Relaxed structures from a DFT study of interstitial W in Ta2O5 (C2/c)

They can include metastable forms and reference structures, such as a clean host or a free molecule. Learned potentials proposed many of the starting structures, and made any amorphous part.

A periodic cell (O120Ta48W, charge +6), relaxed in r2SCAN:
169
Lattice="-12.8228 0 -0.0563 -3.7247 7.3006 -10.7666 -3.7247 -7.3006 -10.7666" pbc="T T T"
O -17.83 -0.427 -20.946
O -7.767 0.531 -20.202
Ta -18.743 0.901 -20.039
O -10.555 -0.399 -19.517
O -13.053 0.264 -19.057
O -16.04 -0.235 -18.8
O -12.083 -2.095 -18.177
O -18.544 0.386 -18.192
Ta -16.574 1.306 -17.671
O -14.827 1.971 -17.585
Ta -10.222 -1.264 -17.543
O -8.467 -0.508 -17.498
Ta -13.034 1.22 -17.487
Ta -6.721 -1.272 -17.371
O -17.677 -2.073 -16.896
O -11.249 0.319 -16.871
O -17.657 2.803 -16.915
O -13.787 -0.261 -16.396
O -7.413 -2.764 -16.337
O -7.327 2.155 -16.348
O -16.603 0.33 -16.086
O -10.224 -2.181 -15.958
O -10.21 2.686 -16.047
O -12.766 -2.771 -15.494
O -6.334 -0.354 -15.492
O -12.711 2.056 -15.527
Ta -17.271 -1.128 -15.027
Ta -10.998 -3.657 -14.882
Ta -10.879 1.19 -14.927
O -15.491 2.873 -14.857
Ta -17.231 3.59 -14.892
O -9.217 -4.44 -14.818
Ta -7.5 -3.734 -14.766
O -15.543 -1.931 -14.844
Ta -13.787 -1.17 -14.809
O -9.107 0.476 -14.827
Ta -13.709 3.604 -14.818
Ta -7.35 1.206 -14.748
O -5.484 -2.769 -14.196
O -11.916 -0.366 -14.162
O -5.489 2.08 -14.164
O -11.9 4.51 -14.207
O -14.503 -4.619 -13.719
O -8.019 -2.191 -13.659
O -14.415 0.302 -13.676
O -14.437 5.118 -13.743
O -7.987 2.711 -13.646
O -17.322 -0.276 -13.396
O -10.888 2.153 -13.353
O -17.29 4.588 -13.352
O -17.305 -5.158 -13.339
O -10.961 -2.728 -13.294
O -13.461 -2.075 -12.861
O -7.009 -4.505 -12.782
O -7.004 0.333 -12.797
O -13.389 2.801 -12.836
O -6.989 5.237 -12.776
Ta -5.303 -3.574 -12.501
Ta -11.579 -6.162 -12.274
Ta -11.527 3.698 -12.292
Ta -14.28 -3.648 -12.236
Ta -11.571 -1.147 -12.245
Ta -5.144 1.234 -12.212
O -16.204 1.949 -12.191
O -9.763 4.388 -12.164
Ta -14.433 6.019 -12.159
Ta -5.136 6.102 -12.192
O -9.826 -5.372 -12.097
Ta -8.011 -1.207 -12.097
O -9.801 -0.517 -12.111
Ta -14.411 1.291 -12.112
Ta -7.989 3.66 -12.064
Ta -8.078 -6.096 -11.957
O -16.231 -3.072 -11.967
O -12.695 -4.54 -11.497
O -6.172 -2.1 -11.497
O -12.581 0.38 -11.503
O -6.163 2.767 -11.465
O -12.576 5.215 -11.514
O -8.668 -2.711 -10.956
O -15.082 -0.237 -10.982
O -8.681 2.164 -10.95
O -15.095 4.56 -11.004
O -8.661 7.004 -10.911
O -15.206 -5.091 -10.821
O -11.617 -7.049 -10.665
O -11.792 -2.178 -10.681
O -11.532 2.766 -10.666
O -5.103 0.237 -10.642
O -5.171 5.157 -10.611
O -5.044 -4.422 -10.512
O -7.599 -5.203 -10.107
O -14.442 -2.815 -10.091
O -7.675 -0.347 -10.104
O -14.074 2.099 -10.135
O -7.669 4.505 -10.098
W -3.453 -3.713 -9.946
Ta -12.182 1.315 -9.597
Ta -12.209 6.004 -9.557
Ta -5.91 -6.232 -9.483
O -10.473 -4.36 -9.458
Ta -12.21 -3.686 -9.549
Ta -5.975 -1.115 -9.532
O -10.465 0.491 -9.467
Ta -5.82 3.63 -9.513
Ta -8.666 -3.627 -9.365
O -4.025 -2.01 -9.428
O -4.051 2.925 -9.418
Ta -15.107 3.637 -9.404
O -10.459 5.297 -9.441
Ta -14.973 -0.93 -9.304
Ta -8.723 1.272 -9.344
Ta -8.701 5.987 -9.328
O -13.359 -5.207 -8.821
O -6.827 -2.773 -8.803
O -13.235 -0.311 -8.807
O -6.857 2.084 -8.778
O -13.262 4.516 -8.814
O -3.095 -4.47 -8.335
O -9.353 -2.149 -8.299
O -9.394 2.732 -8.259
O -3.066 0.349 -8.22
O -2.928 5.179 -8.245
O -5.825 -5.145 -7.988
O -12.305 -2.702 -8.006
O -12.247 2.173 -7.968
O -5.828 -0.258 -7.941
O -5.847 4.567 -7.918
O -8.316 -4.518 -7.445
O -14.781 -2.054 -7.437
O -8.34 0.349 -7.428
O -14.774 2.785 -7.433
Ta -12.937 3.655 -6.851
Ta -6.487 -3.655 -6.85
O -4.691 -2.938 -6.762
Ta -12.904 -1.209 -6.806
O -11.131 -0.518 -6.761
Ta -6.543 1.271 -6.82
O -11.169 4.389 -6.757
Ta -9.353 -1.211 -6.701
O -4.75 1.968 -6.697
Ta -9.411 3.669 -6.655
Ta -2.992 1.295 -6.58
Ta -2.919 -3.499 -6.409
O -7.497 -2.096 -6.116
O -13.936 0.338 -6.112
O -7.556 2.787 -6.084
O -10 -2.744 -5.625
O -10.05 2.142 -5.577
O -3.611 -0.264 -5.521
O -12.913 -2.192 -5.265
O -6.518 0.272 -5.266
O -12.954 2.705 -5.267
O -9.015 -0.381 -4.761
O -2.615 -2.76 -4.673
O -2.641 2.089 -4.678
Ta -7.132 -1.261 -4.204
Ta -13.562 1.177 -4.182
O -5.375 -1.947 -4.054
O -11.82 0.448 -4.095
Ta -10.025 1.118 -4.043
Ta -3.642 -1.133 -3.89
O -1.783 -0.338 -3.362
O -8.259 2.072 -3.396
O -4.319 0.332 -2.836
O -7.175 -0.295 -2.595
O -9.714 0.326 -2.068
O -12.46 -0.504 -1.403
O -2.408 0.408 -0.676

A periodic cell (O120Ta48W, charge +1, atomic moments summing to 0.9 μB), relaxed in r2SCAN:
169
Lattice="-12.8228 0 -0.0563 -3.7247 7.3006 -10.7666 -3.7247 -7.3006 -10.7666" pbc="T T T"
O -17.809 -0.366 -20.883
O -7.825 0.456 -20.197
O -10.626 -0.338 -19.549
W -14.992 1.302 -19.476
O -13.158 0.32 -19.113
O -16.012 -0.364 -18.701
O -12.111 -2.065 -18.193
O -18.544 0.329 -18.182
Ta -10.254 -1.197 -17.611
Ta -16.811 1.217 -17.561
O -8.475 -0.512 -17.515
Ta -6.711 -1.247 -17.398
Ta -13.083 1.294 -17.409
O -14.921 1.972 -17.445
O -17.671 -2.11 -16.884
O -11.254 0.356 -16.877
O -17.685 2.818 -16.87
O -13.764 -0.269 -16.361
O -7.372 -2.732 -16.296
O -7.347 2.162 -16.318
O -10.245 -2.161 -16.038
O -16.633 0.235 -16.005
O -10.221 2.701 -16.009
O -12.751 -2.782 -15.504
O -6.34 -0.364 -15.469
O -12.737 2.094 -15.489
Ta -10.905 -3.655 -14.927
Ta -17.309 -1.259 -14.93
Ta -10.896 1.175 -14.918
Ta -17.319 3.655 -14.928
O -9.138 -4.381 -14.813
O -15.53 -1.964 -14.841
Ta -13.766 -1.228 -14.782
O -9.12 0.48 -14.836
Ta -7.343 1.191 -14.753
O -15.547 2.934 -14.848
Ta -13.772 3.634 -14.758
Ta -7.358 -3.686 -14.712
O -11.92 -0.352 -14.193
O -5.506 2.09 -14.16
O -11.926 4.521 -14.173
O -5.516 -2.801 -14.142
O -14.425 0.269 -13.657
O -14.43 -4.607 -13.635
O -8.013 -2.159 -13.625
O -8.024 2.695 -13.637
O -14.44 5.136 -13.641
O -17.329 -5.148 -13.362
O -10.906 -2.701 -13.356
O -17.32 -0.282 -13.363
O -17.324 4.598 -13.35
O -10.9 2.145 -13.344
O -7.014 -4.521 -12.772
O -13.414 -2.09 -12.817
O -6.993 0.364 -12.797
O -13.416 2.779 -12.814
O -7.014 5.208 -12.779
Ta -11.585 -6.041 -12.282
Ta -5.162 -3.63 -12.196
O -16.209 -2.928 -12.164
Ta -11.568 -1.203 -12.226
O -9.789 -0.48 -12.162
Ta -5.147 1.247 -12.225
O -16.197 1.948 -12.178
Ta -11.567 3.639 -12.25
Ta -5.185 6.101 -12.189
O -9.817 -5.362 -12.129
Ta -14.43 -3.621 -12.073
Ta -8.012 -1.165 -12.073
Ta -14.425 1.223 -12.082
Ta -8.025 3.647 -12.067
O -9.8 4.363 -12.145
Ta -14.461 6.1 -12.075
Ta -8.029 -6.068 -12.045
O -12.591 -4.521 -11.498
O -6.168 -2.075 -11.466
O -12.588 0.347 -11.495
O -6.183 2.779 -11.474
O -12.584 5.221 -11.491
O -15.122 -5.15 -10.973
O -8.666 -2.678 -10.964
O -15.098 -0.274 -10.966
O -8.692 2.156 -10.936
O -15.096 4.589 -10.948
O -8.703 7.02 -10.943
O -11.517 -2.158 -10.667
O -11.587 2.707 -10.66
O -11.555 -6.939 -10.559
O -5.168 -4.601 -10.625
O -5.146 0.296 -10.637
O -5.181 5.133 -10.623
O -7.668 -5.205 -10.102
O -14.091 -2.789 -10.124
O -7.665 -0.338 -10.106
O -14.094 2.074 -10.127
O -7.689 4.503 -10.111
Ta -12.301 5.944 -9.588
Ta -5.86 -6.092 -9.511
O -10.329 -4.354 -9.47
Ta -12.245 -3.639 -9.545
Ta -5.802 -1.191 -9.535
O -10.47 0.492 -9.456
Ta -12.247 1.19 -9.544
Ta -5.847 3.616 -9.522
O -10.492 5.36 -9.476
Ta -15.16 -6.122 -9.419
Ta -8.562 -3.573 -9.377
O -4.047 -1.937 -9.429
Ta -15.092 -1.234 -9.393
Ta -8.694 1.194 -9.363
O -4.078 2.897 -9.431
Ta -15.134 3.594 -9.39
Ta -8.688 6.03 -9.387
O -13.289 -5.321 -8.852
O -6.796 -2.763 -8.771
O -13.255 -0.358 -8.809
O -6.86 2.084 -8.776
O -13.274 4.468 -8.805
O -2.921 -4.608 -8.225
O -9.338 -2.134 -8.25
O -2.947 0.266 -8.219
O -9.365 2.703 -8.248
O -2.955 5.109 -8.217
O -12.258 2.148 -7.969
O -5.868 4.597 -7.961
O -5.838 -5.133 -7.937
O -12.255 -2.732 -7.938
O -5.832 -0.256 -7.948
O -8.329 -4.495 -7.398
O -14.76 -2.084 -7.441
O -8.347 0.352 -7.407
O -14.767 2.767 -7.44
Ta -12.917 -1.203 -6.855
Ta -6.499 -3.632 -6.801
O -11.142 -0.495 -6.769
Ta -6.509 1.235 -6.823
Ta -12.929 3.639 -6.835
O -11.155 4.357 -6.768
Ta -2.963 -3.618 -6.656
O -4.727 -2.91 -6.736
Ta -9.364 -1.188 -6.668
O -4.733 1.938 -6.734
Ta -9.377 3.665 -6.678
Ta -2.959 1.221 -6.643
O -7.519 -2.084 -6.08
O -13.941 0.339 -6.116
O -7.532 2.782 -6.097
O -10.031 -2.701 -5.56
O -10.041 2.159 -5.556
O -3.634 -0.278 -5.531
O -12.926 -2.147 -5.27
O -12.92 2.687 -5.268
O -6.519 0.274 -5.247
O -2.62 -2.778 -4.701
O -9.024 -0.344 -4.717
O -2.613 2.075 -4.692
Ta -13.605 1.183 -4.161
Ta -7.185 -1.234 -4.138
O -11.824 0.477 -4.074
O -5.415 -1.943 -4.047
Ta -3.636 -1.239 -3.96
Ta -10.062 1.195 -3.99
O -1.8 -0.357 -3.372
O -8.195 2.083 -3.393
O -4.304 0.274 -2.849
O -7.193 -0.288 -2.542
O -9.694 0.338 -2.025
O -12.501 -0.491 -1.388
O -2.476 0.347 -0.695

A periodic cell (O120Ta48W, charge +3, atomic moments summing to 0.9 μB), relaxed in r2SCAN:
169
Lattice="-12.8228 0 -0.0563 -3.7247 7.3006 -10.7666 -3.7247 -7.3006 -10.7666" pbc="T T T"
O -17.826 -0.373 -20.909
O -7.809 0.476 -20.177
O -10.591 -0.376 -19.515
O -13.083 0.271 -19.018
O -16.011 -0.241 -18.748
O -12.096 -2.089 -18.173
O -18.517 0.37 -18.19
Ta -10.246 -1.224 -17.558
Ta -16.636 1.277 -17.641
O -14.868 1.963 -17.554
O -8.48 -0.495 -17.493
Ta -13.083 1.243 -17.453
Ta -6.704 -1.203 -17.407
O -17.678 -2.077 -16.88
O -11.264 0.34 -16.855
O -17.667 2.803 -16.878
O -13.787 -0.256 -16.355
O -7.386 -2.708 -16.305
O -7.348 2.173 -16.287
O -16.636 0.31 -16.057
O -10.247 -2.162 -15.979
O -10.227 2.694 -16.033
O -12.769 -2.777 -15.495
O -6.343 -0.345 -15.465
O -12.741 2.085 -15.5
Ta -17.303 -1.166 -14.982
Ta -10.959 -3.658 -14.89
Ta -10.908 1.207 -14.91
Ta -17.286 3.608 -14.9
O -9.179 -4.395 -14.814
O -15.552 -1.93 -14.835
Ta -13.784 -1.198 -14.784
O -9.133 0.49 -14.806
O -15.523 2.908 -14.833
Ta -13.751 3.64 -14.764
Ta -7.437 -3.674 -14.745
Ta -7.364 1.198 -14.714
O -5.514 -2.774 -14.162
O -11.929 -0.35 -14.161
O -11.909 4.516 -14.18
O -5.502 2.08 -14.132
O -14.477 -4.579 -13.785
O -14.431 0.288 -13.651
O -14.422 5.141 -13.658
O -8.022 -2.168 -13.61
O -8.007 2.706 -13.608
O -17.314 -5.155 -13.354
O -17.329 -0.276 -13.369
O -10.938 -2.71 -13.308
O -10.909 2.168 -13.338
O -17.312 4.592 -13.345
O -7.01 -4.513 -12.78
O -13.431 -2.068 -12.843
O -7.006 0.34 -12.766
O -13.409 2.793 -12.81
O -7.004 5.225 -12.764
Ta -5.255 -3.579 -12.388
Ta -11.571 -6.116 -12.254
Ta -14.299 -3.676 -12.237
Ta -11.581 -1.163 -12.235
Ta -5.156 1.236 -12.188
O -16.211 1.941 -12.162
Ta -11.56 3.699 -12.245
Ta -5.161 6.1 -12.186
O -9.81 -5.358 -12.119
O -16.215 -3.002 -12.124
O -9.804 -0.502 -12.101
Ta -14.422 1.267 -12.086
O -9.787 4.383 -12.132
Ta -14.445 6.101 -12.078
Ta -8.049 -6.08 -12
Ta -8.022 -1.195 -12.04
Ta -8.012 3.666 -12.032
O -12.613 -4.494 -11.524
O -6.173 -2.108 -11.46
O -12.593 0.372 -11.494
O -12.593 5.222 -11.5
O -6.176 2.769 -11.446
O -15.046 -5.228 -11.075
O -15.092 -0.261 -10.959
O -15.112 4.588 -10.971
O -8.689 -2.707 -10.934
O -8.684 2.148 -10.933
O -8.684 7.033 -10.901
O -11.602 -7.014 -10.657
O -11.741 -2.149 -10.657
O -11.559 2.736 -10.651
O -5.063 -4.565 -10.59
O -5.113 0.237 -10.621
O -5.184 5.152 -10.606
W -16.164 -3.842 -10.161
O -7.627 -5.196 -10.099
O -7.644 -0.363 -10.078
O -14.09 2.092 -10.121
O -7.692 4.513 -10.082
O -14.323 -2.862 -10.043
Ta -12.21 1.269 -9.566
Ta -5.903 -6.2 -9.478
Ta -12.233 -3.667 -9.53
Ta -5.864 -1.188 -9.499
Ta -5.838 3.639 -9.498
O -10.51 5.354 -9.456
Ta -12.298 6.074 -9.543
O -10.48 -4.356 -9.446
Ta -8.681 -3.649 -9.354
O -4.019 -2.045 -9.377
O -10.468 0.489 -9.448
O -4.068 2.929 -9.412
Ta -15.117 3.639 -9.394
Ta -15.127 -6.154 -9.312
Ta -15.044 -1.016 -9.296
Ta -8.698 1.22 -9.344
Ta -8.749 6.022 -9.338
O -13.317 -5.186 -8.811
O -6.839 -2.775 -8.786
O -13.27 -0.333 -8.807
O -6.854 2.08 -8.767
O -13.279 4.521 -8.795
O -9.358 -2.156 -8.27
O -9.372 2.712 -8.255
O -3.031 -4.507 -8.194
O -3.053 0.331 -8.209
O -2.956 5.148 -8.216
O -5.834 -5.13 -7.97
O -12.281 -2.691 -7.978
O -12.26 2.167 -7.963
O -5.818 -0.261 -7.932
O -5.857 4.586 -7.915
O -8.341 -4.514 -7.424
O -14.774 -2.046 -7.394
O -8.339 0.342 -7.409
O -14.776 2.779 -7.426
Ta -6.502 -3.644 -6.833
Ta -12.921 -1.205 -6.804
O -11.138 -0.502 -6.763
Ta -6.536 1.256 -6.814
Ta -12.941 3.671 -6.848
O -11.163 4.373 -6.754
O -4.731 -2.904 -6.71
Ta -9.367 -1.209 -6.685
O -4.751 1.966 -6.699
Ta -9.396 3.664 -6.667
Ta -2.989 1.292 -6.574
Ta -2.959 -3.553 -6.507
O -7.516 -2.095 -6.096
O -13.945 0.348 -6.113
O -7.541 2.788 -6.082
O -10.029 -2.717 -5.582
O -10.032 2.123 -5.597
O -3.624 -0.263 -5.516
O -12.91 -2.17 -5.251
O -6.515 0.268 -5.257
O -12.947 2.705 -5.273
O -2.606 -2.766 -4.664
O -9.013 -0.377 -4.744
O -2.636 2.097 -4.684
Ta -7.152 -1.257 -4.171
Ta -13.573 1.186 -4.173
O -11.819 0.459 -4.095
O -5.388 -1.95 -4.041
Ta -10.029 1.141 -4.037
Ta -3.63 -1.194 -3.921
O -1.789 -0.34 -3.364
O -8.232 2.08 -3.412
O -4.309 0.289 -2.83
O -7.181 -0.281 -2.585
O -9.711 0.361 -2.062
O -12.491 -0.486 -1.399
O -2.44 0.382 -0.676

A periodic cell (O120Ta48W, charge +5, atomic moments summing to 0.9 μB), relaxed in r2SCAN:
169
Lattice="-12.8228 0 -0.0563 -3.7247 7.3006 -10.7666 -3.7247 -7.3006 -10.7666" pbc="T T T"
O -17.831 -0.408 -20.921
O -7.785 0.527 -20.197
Ta -18.774 0.967 -20.054
O -10.563 -0.382 -19.52
O -13.06 0.267 -19.051
O -16.015 -0.242 -18.78
O -12.083 -2.09 -18.182
O -18.518 0.377 -18.199
Ta -16.582 1.306 -17.671
Ta -10.226 -1.252 -17.551
O -14.83 1.977 -17.581
O -8.468 -0.499 -17.502
Ta -13.044 1.229 -17.482
Ta -6.713 -1.246 -17.389
O -17.673 -2.069 -16.897
O -11.249 0.327 -16.871
O -17.65 2.804 -16.91
O -13.783 -0.258 -16.389
O -7.407 -2.739 -16.334
O -7.33 2.161 -16.34
O -16.601 0.333 -16.081
O -10.215 2.688 -16.051
O -10.229 -2.173 -15.968
O -12.767 -2.771 -15.498
O -6.332 -0.344 -15.492
O -12.719 2.068 -15.525
Ta -17.273 -1.124 -15.024
Ta -10.993 -3.657 -14.889
Ta -10.886 1.197 -14.926
O -15.502 2.891 -14.86
Ta -17.25 3.604 -14.909
O -9.209 -4.422 -14.822
Ta -7.489 -3.705 -14.768
O -15.545 -1.929 -14.847
Ta -13.784 -1.178 -14.807
O -9.113 0.484 -14.826
Ta -13.721 3.616 -14.81
Ta -7.352 1.211 -14.745
O -5.488 -2.759 -14.205
O -11.921 -0.358 -14.167
O -5.493 2.086 -14.163
O -11.904 4.513 -14.205
O -14.494 -4.61 -13.735
O -14.422 0.299 -13.674
O -14.434 5.128 -13.722
O -8.013 -2.179 -13.644
O -7.995 2.717 -13.644
O -17.307 -5.152 -13.354
O -17.323 -0.271 -13.392
O -10.894 2.161 -13.356
O -17.296 4.596 -13.362
O -10.958 -2.719 -13.304
O -13.457 -2.074 -12.858
O -7.005 -4.501 -12.787
O -7.004 0.343 -12.796
O -13.397 2.8 -12.836
O -6.992 5.236 -12.779
Ta -5.292 -3.561 -12.497
Ta -11.575 -6.149 -12.272
Ta -11.542 3.695 -12.277
Ta -14.281 -3.657 -12.235
Ta -11.573 -1.15 -12.246
Ta -5.149 1.242 -12.212
O -16.207 1.954 -12.191
O -9.774 4.388 -12.158
Ta -5.142 6.102 -12.199
O -9.819 -5.369 -12.113
Ta -8.01 -1.194 -12.075
O -9.802 -0.511 -12.113
Ta -14.417 1.285 -12.11
Ta -7.998 3.666 -12.061
Ta -14.435 6.042 -12.143
Ta -8.065 -6.092 -11.986
O -16.228 -3.059 -12.005
O -12.664 -4.525 -11.514
O -6.167 -2.094 -11.493
O -12.592 0.375 -11.508
O -6.169 2.775 -11.467
O -12.583 5.219 -11.512
O -8.674 -2.709 -10.959
O -15.101 -0.236 -10.982
O -8.682 2.163 -10.952
O -15.1 4.574 -10.996
O -15.134 -5.149 -10.883
O -8.662 7.017 -10.913
O -11.611 -7.041 -10.665
O -11.78 -2.169 -10.681
O -11.548 2.749 -10.669
O -5.043 -4.437 -10.565
O -5.116 0.254 -10.638
O -5.175 5.16 -10.617
O -7.606 -5.195 -10.114
O -14.438 -2.83 -10.102
O -7.664 -0.351 -10.105
O -14.083 2.1 -10.138
O -7.674 4.513 -10.1
W -16.258 -3.763 -10.041
Ta -12.2 1.29 -9.587
Ta -12.228 6.025 -9.551
Ta -5.917 -6.215 -9.492
O -10.469 -4.357 -9.459
Ta -12.21 -3.683 -9.548
Ta -5.911 -1.142 -9.518
O -10.468 0.493 -9.47
Ta -5.827 3.634 -9.515
O -10.469 5.311 -9.453
Ta -8.665 -3.625 -9.368
O -4.053 -1.994 -9.351
Ta -8.709 1.244 -9.359
O -4.057 2.931 -9.423
Ta -15.11 3.64 -9.405
Ta -15.035 -0.958 -9.311
Ta -8.713 6.001 -9.338
O -13.316 -5.211 -8.825
O -6.837 -2.766 -8.802
O -13.267 -0.319 -8.82
O -6.859 2.09 -8.78
O -13.266 4.52 -8.813
O -2.993 -4.483 -8.284
O -9.358 -2.15 -8.295
O -9.385 2.721 -8.265
O -3.067 0.365 -8.223
O -2.937 5.176 -8.243
O -5.817 -5.124 -8.001
O -12.302 -2.696 -8.009
O -12.256 2.171 -7.973
O -5.834 -0.244 -7.939
O -5.847 4.579 -7.926
O -8.318 -4.518 -7.446
O -14.779 -2.042 -7.428
O -8.345 0.35 -7.425
O -14.777 2.792 -7.434
Ta -12.935 3.665 -6.856
Ta -6.494 -3.646 -6.849
Ta -12.917 -1.2 -6.822
O -11.137 -0.509 -6.778
Ta -6.541 1.27 -6.82
O -11.165 4.386 -6.764
O -4.702 -2.931 -6.747
Ta -9.362 -1.203 -6.704
O -4.754 1.977 -6.694
Ta -9.402 3.664 -6.672
Ta -2.992 1.303 -6.581
Ta -2.929 -3.522 -6.468
O -7.502 -2.093 -6.116
O -13.943 0.35 -6.119
O -7.555 2.793 -6.087
O -10.009 -2.731 -5.616
O -10.045 2.139 -5.585
O -3.618 -0.259 -5.526
O -12.91 -2.177 -5.275
O -6.522 0.275 -5.265
O -12.949 2.709 -5.275
O -9.017 -0.379 -4.76
O -2.605 -2.762 -4.688
O -2.641 2.101 -4.682
Ta -7.14 -1.26 -4.197
Ta -13.567 1.184 -4.187
O -5.378 -1.945 -4.058
O -11.821 0.454 -4.102
Ta -10.029 1.125 -4.047
Ta -3.63 -1.163 -3.916
O -1.785 -0.335 -3.371
O -8.251 2.073 -3.404
O -4.31 0.312 -2.841
O -7.178 -0.292 -2.596
O -9.713 0.338 -2.066
O -12.468 -0.497 -1.404
O -2.413 0.408 -0.684

A periodic cell (O120Ta48W, charge +4), relaxed in r2SCAN:
169
Lattice="-12.8228 0 -0.0563 -3.7247 7.3006 -10.7666 -3.7247 -7.3006 -10.7666" pbc="T T T"
O -17.826 -0.334 -20.914
O -7.788 0.462 -20.18
O -10.585 -0.397 -19.521
O -13.071 0.27 -19.022
O -15.988 -0.255 -18.77
O -12.095 -2.095 -18.16
O -18.485 0.349 -18.232
Ta -16.625 1.273 -17.662
Ta -10.232 -1.208 -17.569
O -14.848 1.966 -17.586
O -8.455 -0.512 -17.514
Ta -13.069 1.273 -17.47
Ta -6.673 -1.188 -17.43
O -17.642 -2.081 -16.905
O -11.235 0.352 -16.855
O -17.655 2.799 -16.903
O -13.741 -0.248 -16.367
O -7.336 -2.712 -16.293
O -7.348 2.166 -16.315
O -16.572 0.328 -16.086
O -10.22 -2.162 -15.989
O -10.208 2.744 -16.03
O -12.731 -2.757 -15.494
O -6.317 -0.337 -15.489
O -12.737 2.092 -15.505
Ta -17.311 -1.104 -14.99
Ta -10.927 -3.637 -14.902
O -15.391 -1.91 -14.887
Ta -10.854 1.271 -14.937
O -15.548 2.928 -14.86
Ta -17.321 3.629 -14.934
O -9.149 -4.394 -14.822
Ta -13.583 -1.099 -14.768
O -9.113 0.493 -14.826
Ta -13.773 3.623 -14.762
Ta -7.403 -3.683 -14.748
Ta -7.347 1.22 -14.734
W -16.336 -3.543 -14.359
O -5.421 -2.853 -14.161
O -11.855 -0.33 -14.159
O -11.94 4.516 -14.176
O -5.503 2.074 -14.148
O -14.556 -4.393 -13.759
O -14.418 0.29 -13.651
O -14.439 5.148 -13.658
O -7.922 -2.194 -13.602
O -8.024 2.701 -13.615
O -17.313 -5.127 -13.471
O -10.918 -2.706 -13.317
O -17.303 -0.294 -13.348
O -10.907 2.18 -13.337
O -17.335 4.562 -13.342
O -13.41 -2.063 -12.778
O -6.994 0.337 -12.784
O -13.426 2.785 -12.805
O -7.025 5.196 -12.769
O -7.005 -4.568 -12.743
O -16.269 -3.046 -12.414
Ta -11.546 -6.092 -12.31
O -9.796 -5.373 -12.162
Ta -11.577 -1.196 -12.185
Ta -5.173 1.242 -12.19
O -16.216 1.939 -12.16
Ta -11.592 3.667 -12.213
Ta -5.384 -3.718 -12.058
O -9.791 -0.492 -12.14
Ta -14.444 1.247 -12.066
O -9.814 4.368 -12.123
Ta -5.179 6.024 -12.129
Ta -14.467 6.099 -12.085
Ta -8.054 -6.18 -11.995
Ta -14.307 -3.633 -11.956
Ta -8.033 -1.171 -12.041
Ta -8.047 3.644 -12.028
O -12.607 -4.505 -11.536
O -12.59 0.348 -11.472
O -12.611 5.238 -11.505
O -6.169 -2.107 -11.432
O -6.197 2.767 -11.447
O -15.133 -5.127 -10.989
O -8.665 -2.719 -10.957
O -15.105 -0.271 -10.96
O -15.131 4.595 -10.965
O -8.71 2.139 -10.921
O -8.719 6.98 -10.909
O -11.568 -6.979 -10.677
O -11.578 -2.172 -10.625
O -5.178 0.274 -10.615
O -11.605 2.715 -10.629
O -5.163 5.108 -10.552
O -5.123 -4.629 -10.54
O -14.115 -2.774 -10.151
O -7.655 -5.24 -10.096
O -7.679 -0.366 -10.106
O -14.108 2.089 -10.111
O -7.694 4.493 -10.072
Ta -12.241 6.156 -9.613
Ta -5.861 -6.183 -9.458
O -10.447 -4.401 -9.471
Ta -12.193 -3.688 -9.518
O -4.059 -1.945 -9.456
Ta -5.824 -1.197 -9.48
Ta -12.257 1.199 -9.538
Ta -5.892 3.6 -9.472
Ta -15.134 -6.102 -9.396
Ta -8.663 -3.672 -9.383
Ta -15.13 -1.195 -9.369
O -10.494 0.477 -9.444
Ta -8.716 1.177 -9.351
O -4.105 2.875 -9.42
Ta -15.193 3.603 -9.418
O -10.505 5.348 -9.449
Ta -8.736 6.013 -9.306
O -13.265 -5.201 -8.848
O -6.845 -2.779 -8.786
O -13.275 -0.352 -8.796
O -6.883 2.049 -8.754
O -13.253 4.53 -8.828
O -9.378 -2.175 -8.287
O -2.949 -4.591 -8.24
O -2.981 0.28 -8.202
O -9.378 2.69 -8.234
O -2.941 5.112 -8.217
O -5.844 -5.164 -7.923
O -12.225 -2.736 -7.947
O -5.828 -0.277 -7.897
O -12.265 2.136 -7.923
O -5.87 4.557 -7.9
O -8.332 -4.502 -7.43
O -14.755 -2.08 -7.446
O -8.359 0.326 -7.403
O -14.764 2.781 -7.427
Ta -12.946 3.765 -7.086
Ta -6.482 -3.614 -6.863
Ta -12.91 -1.236 -6.883
O -4.718 -2.906 -6.76
O -11.154 -0.498 -6.778
Ta -6.55 1.224 -6.801
O -11.181 4.356 -6.764
Ta -2.947 -3.641 -6.659
Ta -9.392 -1.236 -6.71
O -4.763 1.948 -6.713
Ta -9.378 3.646 -6.664
Ta -3.007 1.257 -6.636
O -7.537 -2.084 -6.099
O -13.905 0.391 -6.116
O -7.554 2.777 -6.074
O -10.04 -2.712 -5.572
O -3.587 -0.263 -5.489
O -10.064 2.173 -5.539
O -12.953 -2.127 -5.269
O -6.542 0.266 -5.23
O -12.853 2.852 -5.163
O -2.625 -2.793 -4.692
O -9.066 -0.346 -4.737
O -2.57 2.08 -4.693
Ta -7.207 -1.283 -4.18
Ta -13.702 0.96 -4.227
O -5.445 -1.994 -4.071
O -11.855 0.538 -4.087
Ta -3.687 -1.304 -3.957
Ta -10.03 1.15 -4
O -8.268 2.106 -3.4
O -1.797 -0.424 -3.335
O -4.292 0.227 -2.838
O -7.219 -0.291 -2.593
O -9.754 0.407 -2.058
O -12.522 -0.511 -1.401
O -2.455 0.317 -0.672
